Relaxed structures from a DFT study of these cases:
- bulk polar (Pca21) Hf0.5Zr0.5O2; ordered alloy, stress-free
- bulk rock-salt TiN; stress-free
- a shorted capacitor of polar (Pca21) Hf0.5Zr0.5O2 (001) between TiN(110) electrodes; 8 cation planes thick, ordered alloy, rock-salt TiN strained to fit the film, abrupt single-domain model

They can include metastable forms, forms that only their symmetry keeps from distorting, and reference structures, such as a clean host or a free molecule. Many lattices were held, and may come from another functional. Learned potentials proposed many of the starting structures, and made any amorphous part.

A periodic stack of film and electrode (24 Hf, 36 N, 96 O, 36 Ti and 24 Zr atoms), relaxed in r2SCAN+rVV10 with its third lattice vector free:
216
Lattice="5.2453 0 0 0.0046 15.1053 0 1.7108 2.2995 29.7533" pbc="T T T"
Hf 5.111 4.9 0.087
Zr 2.674 7.315 0.095
O 3.694 0.948 0.447
O 3.758 10.974 0.394
O 1.74 13.77 0.618
O 0.993 6.405 0.709
O 0.989 1.343 0.808
O 4.197 8.498 0.928
O 1.261 11.2 0.908
O 4.072 3.466 1.122
O 1.504 3.853 1.129
O 4.532 13.841 1.136
O 3.761 6.019 1.276
O 1.538 8.723 1.31
Zr 2.9 10.116 2.128
Zr 2.953 14.885 2.107
Hf 0.337 12.563 2.275
Hf 0.272 2.404 2.423
Hf 5.334 7.399 2.465
Zr 2.833 4.737 2.588
O 2.028 1.435 3.138
O 4.639 10.933 3.071
O 4.571 0.823 3.171
O 1.804 6.352 3.242
O 1.984 11.469 3.263
O 3.702 8.598 3.489
O 1.306 13.916 3.482
O 4.455 5.945 3.569
O 3.908 13.522 3.567
O 3.926 3.431 3.732
O 1.225 3.758 3.728
O 1.031 8.631 3.784
Hf 5.158 14.823 4.842
Zr 2.537 7.461 4.866
Hf 5.118 9.865 4.859
Zr 2.573 12.533 4.905
Zr 2.537 2.356 4.951
Hf 5.154 4.768 5.072
O 3.45 0.724 5.703
O 0.786 1.36 5.703
O 3.421 10.861 5.686
O 0.796 11.473 5.694
O 3.414 5.798 5.833
O 0.858 6.366 5.847
O 4.162 8.465 6.129
O 1.488 13.861 6.145
O 1.523 8.795 6.216
O 4.148 13.491 6.16
O 4.11 3.391 6.266
O 1.496 3.716 6.254
Zr 2.861 9.814 7.429
Hf 5.49 12.485 7.433
Hf 5.475 2.402 7.469
Zr 2.821 4.802 7.505
Hf 5.489 7.477 7.457
Zr 2.862 14.836 7.456
O 4.616 10.843 8.237
O 1.985 11.49 8.212
O 4.589 0.771 8.276
O 1.952 1.391 8.262
O 4.585 5.827 8.309
O 1.937 6.435 8.321
O 3.906 8.462 8.715
O 3.909 13.484 8.698
O 1.269 13.845 8.731
O 3.885 3.434 8.79
O 1.22 3.745 8.779
O 1.281 8.82 8.752
Zr 2.519 2.441 9.996
Hf 5.139 4.797 10.021
Zr 2.555 7.447 10.015
Hf 5.164 9.798 9.971
Zr 2.544 12.463 9.995
Hf 5.152 14.823 9.995
O 3.43 15.861 10.73
O 3.427 5.785 10.83
O 0.802 6.424 10.814
O 3.438 10.797 10.777
O 0.77 11.45 10.775
O 0.875 1.293 10.994
O 4.105 13.47 11.192
O 4.106 3.417 11.337
O 1.484 3.769 11.297
O 4.159 8.454 11.272
O 1.501 8.804 11.301
O 1.445 13.816 11.281
Zr 2.868 9.777 12.525
Hf 5.486 12.497 12.532
Zr 2.735 14.945 12.463
Hf 5.47 2.522 12.564
Zr 2.873 4.791 12.623
Hf 5.503 7.422 12.553
O 2.003 11.508 13.135
O 1.997 6.46 13.322
O 4.332 16.081 13.268
O 4.638 5.79 13.387
O 4.486 11.026 13.634
O 3.914 13.689 13.565
O 1.598 1.211 13.761
O 1.283 3.786 13.801
O 3.986 8.441 13.777
O 1.33 8.798 13.846
O 1.308 13.755 13.912
O 3.911 3.446 13.959
Zr 2.847 12.5 14.885
Hf 5.213 15.138 14.877
Hf 5.174 9.597 15.091
Zr 2.556 2.466 15.193
Hf 5.193 4.778 15.238
Zr 2.555 7.342 15.174
O 1.443 11.017 15.685
O 4.509 13.498 15.833
O 3.455 5.75 15.904
O 3.783 16.168 15.939
O 6.114 6.379 16.019
O 1.583 3.841 16.236
O 4.012 11.071 16.235
O 3.872 8.564 16.265
O 1.256 8.671 16.524
O 0.959 16.079 16.537
O 4.172 3.482 16.615
O 1.919 13.37 16.606
Hf 5.532 12.212 16.971
Zr 2.665 9.942 17.317
Hf 4.796 1.95 17.793
Zr 2.808 4.617 17.857
Hf 6.114 7.196 18.079
Zr 1.587 14.678 18.225
O 4.553 5.856 18.4
O 1.106 10.897 18.407
O 1.132 3.255 18.507
O 4.948 13.419 18.485
O 3.151 15.973 18.456
O 2.68 8.298 18.553
N 3.771 3.342 19.582
N 1.912 5.855 19.552
N 5.657 15.929 19.603
Ti 5.488 4.568 19.821
N 5.422 8.293 19.782
N 3.684 10.813 19.754
N 2.165 13.469 19.818
Ti 2.078 2.095 19.862
Ti 3.656 7.088 19.86
Ti 5.344 11.933 19.889
Ti 3.984 14.639 19.885
Ti 1.977 9.658 19.971
Ti 2.826 4.591 21.119
Ti 4.735 2.043 21.168
N 6.394 3.331 21.243
N 4.593 5.823 21.228
Ti 6.394 7.021 21.183
Ti 4.566 9.519 21.208
Ti 2.881 12.18 21.178
Ti 6.413 14.674 21.237
N 2.963 15.914 21.237
N 2.837 8.31 21.301
N 6.33 10.868 21.305
N 4.687 13.352 21.276
Ti 2.078 2.095 22.7
N 3.767 3.316 22.688
Ti 5.452 4.548 22.693
N 1.991 5.804 22.726
Ti 3.782 7.067 22.726
N 5.484 8.323 22.743
Ti 1.956 9.596 22.716
N 3.74 10.842 22.729
Ti 5.529 12.111 22.694
N 2.033 13.38 22.726
Ti 3.748 14.65 22.7
N 5.54 15.922 22.704
Ti 4.7 2.037 24.197
N 6.377 3.3 24.183
Ti 2.831 4.572 24.231
N 4.608 5.807 24.204
Ti 6.397 7.07 24.232
N 2.868 8.33 24.197
N 6.375 10.866 24.204
Ti 2.924 12.127 24.214
N 4.653 13.387 24.182
Ti 6.356 14.639 24.168
N 2.904 15.909 24.176
Ti 4.583 9.599 24.265
N 3.746 3.281 25.643
N 3.771 10.862 25.641
N 2.034 13.406 25.62
Ti 2.001 2.037 25.691
Ti 5.482 4.525 25.735
N 1.96 5.816 25.655
N 5.496 8.327 25.672
Ti 5.519 12.153 25.739
Ti 3.803 14.674 25.675
N 5.528 15.906 25.657
Ti 3.711 7.053 25.793
Ti 2.038 9.585 25.78
Ti 2.792 4.566 27.037
Ti 6.29 7.002 27.042
Ti 4.682 9.652 27.023
Ti 2.9 12.088 26.976
Ti 6.489 14.698 27.032
N 2.88 8.337 27.05
N 6.386 10.932 27.14
N 4.684 13.475 27.116
Ti 4.595 17.139 27.086
N 6.36 3.221 27.185
N 4.584 5.711 27.234
N 2.935 15.889 27.247
O 2.247 13.488 28.324
O 3.549 3.208 28.359
O 5.573 15.895 28.432
O 2.059 5.8 28.48
O 5.531 8.308 28.523
O 3.585 10.985 28.515
Zr 4.075 14.487 29.022
Hf 1.813 17.304 29.307
Zr 4.209 4.759 29.574
Hf 1.954 12.015 29.701
